Relaxed point defects in Ba2TaAlO6 (Fm-3m)

Each is one defect in a periodic cell, named by the atoms that it adds and removes. Nearby atoms may have rearranged, and its site needn't be the most stable one. Unless it was free, the lattice is the bulk crystal's, which may come from another functional.

One O vacancy (Al6Ba12O35Ta6, charge +2), loosely relaxed in r2SCAN:
59
Lattice="7.9739 -3.9869 3.9869 7.9739 3.9869 -3.9869 3.9869 7.9739 3.9869" pbc="T T T"
O 8.028 3.988 -2.04
Ba 9.97 6.005 -1.961
O 3.935 1.905 -0.005
O 7.992 2.015 -0.005
O 11.958 1.971 -0.015
O 5.997 3.965 -0.018
Al 7.992 3.98 0.017
O 9.954 3.988 -0.017
Ta 11.956 3.979 -0.007
O 13.981 3.956 -0.03
O 7.972 5.959 -0.001
O 11.971 5.987 -0.012
O 9.984 7.986 0.017
Al 11.979 7.955 0.003
O 12.015 10.007 -0.006
O 3.939 -0.006 1.9
O 7.994 -0.005 2.011
O 11.95 -0.013 1.977
Ba 5.995 2.006 2.007
Ba 9.974 2.012 2.003
Ba 13.916 2.026 2.031
O 3.985 3.983 2.011
O 7.984 3.996 1.983
O 11.965 3.985 1.994
O 15.938 3.974 1.982
Ba 5.984 5.944 1.964
Ba 9.982 5.964 1.978
Ba 13.961 5.966 1.972
O 11.979 7.975 1.969
O 15.944 7.984 2.012
Ba 9.963 9.939 2.017
Ba 13.946 9.951 2.008
O 7.923 7.975 2.077
O 8.027 -2.047 3.988
Al 7.977 0.006 3.97
O 9.941 -0.016 3.992
Ta 11.946 -0.009 3.981
O 7.978 1.99 3.985
O 11.95 1.999 3.996
O 5.968 4 3.983
Ta 7.969 3.991 3.992
O 9.994 4.013 4.014
Al 11.964 4 3.98
O 13.928 3.978 3.998
Ta 15.933 3.989 3.992
O 11.981 5.959 3.989
O 15.937 5.993 3.996
O 7.925 6.07 3.99
Al 8.238 7.97 3.987
O 10.02 7.975 3.983
Ta 12.015 7.974 3.983
O 13.992 7.972 3.985
Al 15.874 7.973 3.984
O 17.825 7.968 3.988
Ta 19.661 7.967 3.988
Ba 9.93 1.953 5.945
O 12.014 3.98 6.027
Ba 9.964 6.006 5.951
Ba 13.946 5.993 5.964

One O vacancy (Al6Ba12O35Ta6), loosely relaxed in r2SCAN:
59
Lattice="7.9739 -3.9869 3.9869 7.9739 3.9869 -3.9869 3.9869 7.9739 3.9869" pbc="T T T"
Ba 9.951 2.02 -2.02
O 7.973 3.988 -1.99
Ba 9.967 5.955 -2.021
O 13.877 0 -0.001
O 4.01 1.978 -0.004
O 7.977 2.013 0.002
O 11.946 1.976 -0.004
Ta 3.989 3.99 0.004
O 6.007 3.991 -0.004
Al 7.973 3.989 0.008
O 9.946 3.989 -0.005
Ta 11.958 3.983 -0.001
O 13.979 3.978 0.003
O 7.976 5.959 -0.002
O 11.963 5.997 -0.002
Ta 7.976 7.969 -0.004
O 9.993 7.975 -0.006
Al 11.96 7.964 -0.004
O 11.96 9.963 -0.002
O 4.007 -0.004 1.976
O 7.979 -0.002 2.014
O 11.948 -0.004 1.98
Ba 5.983 1.997 1.999
Ba 9.972 1.995 1.996
Ba 13.939 1.999 2.001
O 3.99 3.987 2.014
O 7.975 3.987 1.976
O 11.963 3.988 2.015
O 15.949 3.981 1.969
Ba 5.979 6.007 2.016
Ba 9.97 5.973 1.989
Ba 13.959 5.975 1.991
O 7.997 7.977 2.008
O 11.964 7.97 1.972
O 15.933 7.976 2.009
Ba 9.968 9.962 1.996
O 7.974 -1.993 3.989
Al 7.974 0.001 3.986
O 9.947 -0.004 3.989
O 7.976 1.971 3.984
O 11.962 2.017 3.992
O 5.959 3.991 3.984
Ta 7.972 3.987 3.989
O 9.992 3.982 3.994
Al 11.961 3.986 3.984
O 13.934 3.983 3.989
O 7.994 5.997 3.989
O 11.966 5.959 3.987
O 15.935 5.993 3.989
Al 8.037 7.972 3.987
O 9.966 7.972 3.987
Ta 11.98 7.972 3.987
O 13.975 7.971 3.988
Al 15.915 7.971 3.988
Ta 19.869 7.971 3.987
Ba 9.953 1.984 5.974
O 11.961 3.984 5.979
Ba 13.946 5.948 6.009
Ba 9.971 5.981 5.979

One O vacancy (Al6Ba12O35Ta6, charge -2, atomic moments summing to 1.5 μB), loosely relaxed in r2SCAN:
59
Lattice="7.9739 -3.9869 3.9869 7.9739 3.9869 -3.9869 3.9869 7.9739 3.9869" pbc="T T T"
Ba 9.939 5.95 -2.038
O 7.967 3.973 -1.88
O 4.015 1.974 -0.005
O 7.976 2.003 0.013
O 11.921 1.989 -0.003
O 5.985 3.986 0.015
Al 7.964 3.996 -0.006
O 9.951 4.001 0.025
Ta 11.96 3.983 0.002
O 13.975 4.011 0.009
O 7.963 5.96 0.015
O 11.953 6.01 0
O 9.975 7.95 -0.003
Al 11.952 7.977 -0.014
O 11.954 9.853 0.01
Ba 13.991 1.936 1.94
Ba 9.993 10.014 1.942
Ba 13.926 10.003 1.945
Ba 9.949 -2.03 2.033
O 4.022 0 1.985
O 7.974 0.013 2.005
O 11.919 -0.002 1.987
Ba 5.982 1.997 1.986
Ba 9.969 1.99 2.003
O 3.977 3.965 2.01
O 7.969 3.983 1.961
O 11.97 3.987 2.02
O 15.954 4.003 1.976
Ba 5.954 6.008 2.027
Ba 9.966 5.98 1.992
Ba 13.955 5.971 1.995
O 8 7.976 2.007
O 11.961 7.955 1.979
O 15.909 7.972 1.992
O 7.969 -1.885 3.976
Al 7.986 -0.011 3.996
O 9.95 0.021 3.994
Ta 11.953 0.001 3.99
O 7.982 1.964 3.983
O 11.971 2.006 3.97
O 5.965 3.955 3.97
Ta 7.971 3.983 3.985
O 9.983 3.971 3.963
Al 11.971 3.974 3.994
O 13.936 3.975 3.964
Ta 15.942 3.982 3.98
O 8.009 5.987 3.984
O 11.963 5.964 3.972
O 15.906 5.985 3.986
Ta 4.111 7.972 3.987
Al 8.017 7.976 3.98
O 9.95 7.969 3.988
Ta 11.97 7.971 3.985
O 13.973 7.975 3.983
Al 15.948 7.966 3.99
O 17.791 7.974 3.983
O 11.956 3.993 5.868
Ba 10.005 2.037 6.035
Ba 10.003 5.927 6.03

One O vacancy (Al6Ba12O35Ta6, charge -1, atomic moments summing to 0.8 μB), loosely relaxed in r2SCAN:
59
Lattice="7.9739 -3.9869 3.9869 7.9739 3.9869 -3.9869 3.9869 7.9739 3.9869" pbc="T T T"
Ba 5.992 2.028 -2.012
Ba 9.965 2.032 -2.014
Ba 9.976 5.951 -1.999
O 7.954 3.996 -1.893
O 4.01 1.967 0
O 7.983 2.003 0.012
O 11.941 1.982 0.003
Ta 3.982 3.979 0.002
O 5.991 3.985 0.023
Al 7.97 3.993 -0.001
O 9.965 3.992 0.018
Ta 11.972 3.98 0.008
O 13.993 3.969 0.007
O 7.985 5.967 0.017
O 11.973 6.005 0
Ta 7.982 7.973 -0.005
O 10.002 7.983 -0.004
Al 11.969 7.982 -0.013
O 11.993 9.944 -0.017
O 4.018 -0.003 1.983
O 7.985 -0.023 2.013
O 11.934 -0.011 1.983
Ba 5.992 1.99 1.994
Ba 9.969 1.988 2.002
Ba 13.965 1.962 1.988
O 3.982 3.983 2.015
O 7.969 3.988 1.958
O 11.976 3.984 2.022
O 15.964 3.979 1.973
Ba 5.984 6.006 1.992
Ba 9.981 5.979 1.99
Ba 13.962 5.972 1.987
O 8.002 7.977 2.01
O 11.971 7.986 1.971
O 15.921 7.97 1.993
O 8.008 -1.979 4.002
Al 7.99 -0.017 3.994
O 9.946 -0.01 3.993
O 7.978 1.962 3.981
O 11.965 1.999 3.967
O 5.962 3.986 3.971
Ta 7.972 3.986 3.978
O 9.982 3.98 3.957
Al 11.965 3.974 3.988
O 13.948 3.978 3.97
O 7.998 5.995 3.982
O 11.971 5.962 3.973
O 15.928 5.988 3.981
Ta 4.021 7.969 3.986
Al 8.039 7.971 3.986
O 9.96 7.968 3.988
Ta 11.975 7.97 3.985
O 13.974 7.971 3.983
Al 15.936 7.968 3.985
O 17.822 7.972 3.983
O 11.942 3.969 5.879
Ba 9.977 2.015 5.98
Ba 9.982 5.936 5.998
Ba 13.958 5.935 5.999

One O vacancy (Al6Ba12O35Ta6, charge +1, atomic moments summing to 0.4 μB), loosely relaxed in r2SCAN:
59
Lattice="7.9739 -3.9869 3.9869 7.9739 3.9869 -3.9869 3.9869 7.9739 3.9869" pbc="T T T"
Ba 9.954 2.008 -2.009
O 7.983 3.989 -2.003
Ba 9.96 5.971 -1.999
O 3.975 1.938 -0.005
O 7.989 2.013 0
O 11.954 1.974 -0.009
O 5.998 3.978 -0.002
Al 7.977 3.986 0.011
O 9.95 3.99 -0.013
Ta 11.957 3.981 -0.006
O 13.976 3.974 -0.015
O 7.971 5.959 0.004
O 11.966 5.994 -0.008
O 9.984 7.974 0.007
Al 11.965 7.961 0
O 11.97 9.976 -0.004
O 3.976 -0.002 1.933
O 7.988 -0.001 2.012
O 11.95 -0.013 1.98
Ba 5.992 2.005 2.003
Ba 9.975 2.002 1.998
Ba 13.93 2.01 2.019
O 3.984 3.981 2.014
O 7.979 3.994 1.978
O 11.964 3.988 2.004
O 15.94 3.979 1.977
Ba 5.973 5.984 2
Ba 9.979 5.969 1.981
Ba 13.962 5.974 1.984
O 7.962 7.977 2.048
O 11.975 7.972 1.972
O 15.941 7.982 2.011
Ba 9.976 9.954 2.005
O 7.982 -2.009 3.99
Al 7.973 0 3.979
O 9.944 -0.012 3.991
Ta 11.955 -0.001 3.99
O 7.977 1.982 3.985
O 11.953 2.008 3.993
O 5.963 3.998 3.983
Ta 7.97 3.992 3.991
O 9.99 4.001 3.998
Al 11.96 3.994 3.985
O 13.931 3.981 3.998
Ta 15.942 3.982 3.986
O 7.962 6.039 3.988
O 11.975 5.96 3.987
O 15.937 5.992 3.998
Al 8.17 7.972 3.987
O 9.998 7.974 3.985
Ta 12.006 7.974 3.986
O 13.989 7.972 3.987
Al 15.901 7.972 3.987
O 17.858 7.97 3.989
Ta 19.773 7.97 3.989
Ba 9.944 1.967 5.963
O 11.969 3.983 5.994
Ba 9.972 5.991 5.968
Ba 13.936 5.962 5.997
